Relaxed crystal structures

BiAuHfTe4 (P63mc), relaxed in r2SCAN+rVV10:
{"group": "P6_3mc", "cell": {"a": 4.208, "c": 28.792}, "sites": [["Bi", "2b", "1/3", "2/3", 0], ["Au", "2b", "1/3", "2/3", 0.383], ["Hf", "2b", "1/3", "2/3", 0.7328], ["Te", "2a", 0, 0, 0.1765], ["Te", "2a", 0, 0, 0.425], ["Te", "2b", "1/3", "2/3", 0.29], ["Te", "2b", "1/3", "2/3", 0.5618]]}

BiAuHfTe4 (P-3m1), relaxed in r2SCAN+rVV10:
{"group": "P-3m1", "cell": {"a": 4.15, "c": 29.288}, "sites": [["Te", "1a", 0, 0, 0], ["Au", "2d", "1/3", "2/3", 0.0496], ["Te", "2d", "1/3", "2/3", 0.1411], ["Hf", "2d", "2/3", "1/3", 0.1982], ["Te", "2c", 0, 0, 0.2544], ["Te", "2d", "1/3", "2/3", 0.3645], ["Bi", "2d", "2/3", "1/3", 0.4267], ["Te", "1b", 0, 0, 0.5]]}

BiAuHfTe4 (P2/m), relaxed in r2SCAN+rVV10:
{"group": "P2/m", "cell": {"a": 7.57, "b": 4.132, "c": 7.257, "beta": 94.35}, "sites": [["Hf", "1a", 0, 0, 0], ["Bi", "1e", 0.5, 0.5, 0], ["Au", "1g", 0.5, 0, 0.5], ["Te", "2n", 0.1725, 0.5, 0.2317], ["Te", "2m", 0.7151, 0, 0.2413]]}

BiAuHfTe4 (Cm), no spin, relaxed in r2SCAN+rVV10:
{"group": "Cm", "cell": {"a": 15.647, "b": 4.155, "c": 7.686, "beta": 117.27}, "sites": [["Hf", "2a", 0, 0, 0], ["Bi", "2a", 0.4375, 0, 0.4815], ["Te", "2a", 0.595, 0, 0.2959], ["Te", "2a", 0.3575, 0, 0.7622], ["Te", "2a", 0.0969, 0, 0.7614], ["Te", "2a", 0.8504, 0, 0.1672], ["Au", "2a", 0.6557, 0, 0.0262]]}

BiAuHfTe4 (Cm), relaxed in r2SCAN+rVV10:
{"group": "Cm", "cell": {"a": 15.647, "b": 4.155, "c": 7.686, "beta": 117.27}, "sites": [["Hf", "2a", 0, 0, 0], ["Bi", "2a", 0.4375, 0, 0.4815], ["Te", "2a", 0.595, 0, 0.2959], ["Te", "2a", 0.3575, 0, 0.7622], ["Te", "2a", 0.0969, 0, 0.7614], ["Te", "2a", 0.8504, 0, 0.1672], ["Au", "2a", 0.6557, 0, 0.0263]]}

BiAuHfTe4 (C2/m), relaxed in r2SCAN+rVV10:
{"group": "C2/m", "cell": {"a": 16.099, "b": 4.161, "c": 15.322, "beta": 116.72}, "sites": [["Hf", "4i", 0.2874, 0, 0.1461], ["Bi", "4i", 0.2695, 0, 0.6476], ["Te", "4i", 0.8726, 0, 0.0758], ["Te", "4i", 0.3857, 0, 0.3515], ["Te", "4i", 0.3477, 0, 0.8617], ["Te", "4i", 0.8767, 0, 0.6037], ["Au", "4i", 0.9389, 0, 0.2697]]}

BiAuHfTe4 (Pmn21), relaxed in r2SCAN+rVV10:
{"group": "Pmn2_1", "cell": {"a": 4.155, "b": 7.662, "c": 13.91}, "sites": [["Hf", "2a", 0, 0.9191, 0], ["Bi", "2a", 0, 0.5422, 0.4377], ["Au", "2a", 0, 0.1987, 0.6552], ["Te", "2a", 0, 0.8722, 0.5935], ["Te", "2a", 0, 0.1862, 0.3574], ["Te", "2a", 0, 0.5884, 0.099], ["Te", "2a", 0, 0.2224, 0.8508]]}

BiAuHfTe4 (P-3m1), relaxed in r2SCAN+rVV10:
{"group": "P-3m1", "cell": {"a": 4.156, "c": 58.475}, "sites": [["Au", "2d", "1/3", "2/3", 0.0118], ["Au", "2d", "2/3", "1/3", 0.0383], ["Te", "2d", "1/3", "2/3", 0.0599], ["Te", "2c", 0, 0, 0.1118], ["Hf", "2d", "2/3", "1/3", 0.1404], ["Te", "2d", "1/3", "2/3", 0.1687], ["Te", "2c", 0, 0, 0.224], ["Bi", "2d", "2/3", "1/3", 0.2551], ["Te", "2d", "1/3", "2/3", 0.2917], ["Bi", "2c", 0, 0, 0.3284], ["Te", "2d", "2/3", "1/3", 0.3595], ["Te", "2d", "1/3", "2/3", 0.4151], ["Hf", "2c", 0, 0, 0.4436], ["Te", "2d", "2/3", "1/3", 0.472]]}

BiAuHfTe4 (Cc), relaxed in r2SCAN+rVV10:
{"group": "Cc", "cell": {"a": 13.884, "b": 8.804, "c": 7.334, "beta": 90.89}, "sites": [["Hf", "4a", 0.015, 0.8914, 0], ["Bi", "4a", 0.9704, 0.3653, 0.0633], ["Te", "4a", 0.1196, 0.8557, 0.3527], ["Te", "4a", 0.1139, 0.3775, 0.3932], ["Te", "4a", 0.8754, 0.9099, 0.7055], ["Te", "4a", 0.8757, 0.3449, 0.6681], ["Au", "4a", 0.1944, 0.1249, 0.2755]]}

BiAuHfTe4 (Pnma), relaxed in r2SCAN+rVV10:
{"group": "Pnma", "cell": {"a": 30.63, "b": 4.192, "c": 6.692}, "sites": [["Bi", "4c", 0.0602, 0.25, 0.0228], ["Au", "4c", 0.164, 0.25, 0.619], ["Hf", "4c", 0.3131, 0.25, 0.4369], ["Te", "4c", 0.1535, 0.25, 0.2049], ["Te", "4c", 0.2434, 0.25, 0.7773], ["Te", "4c", 0.3913, 0.25, 0.2126], ["Te", "4c", 0.4796, 0.25, 0.7785]]}
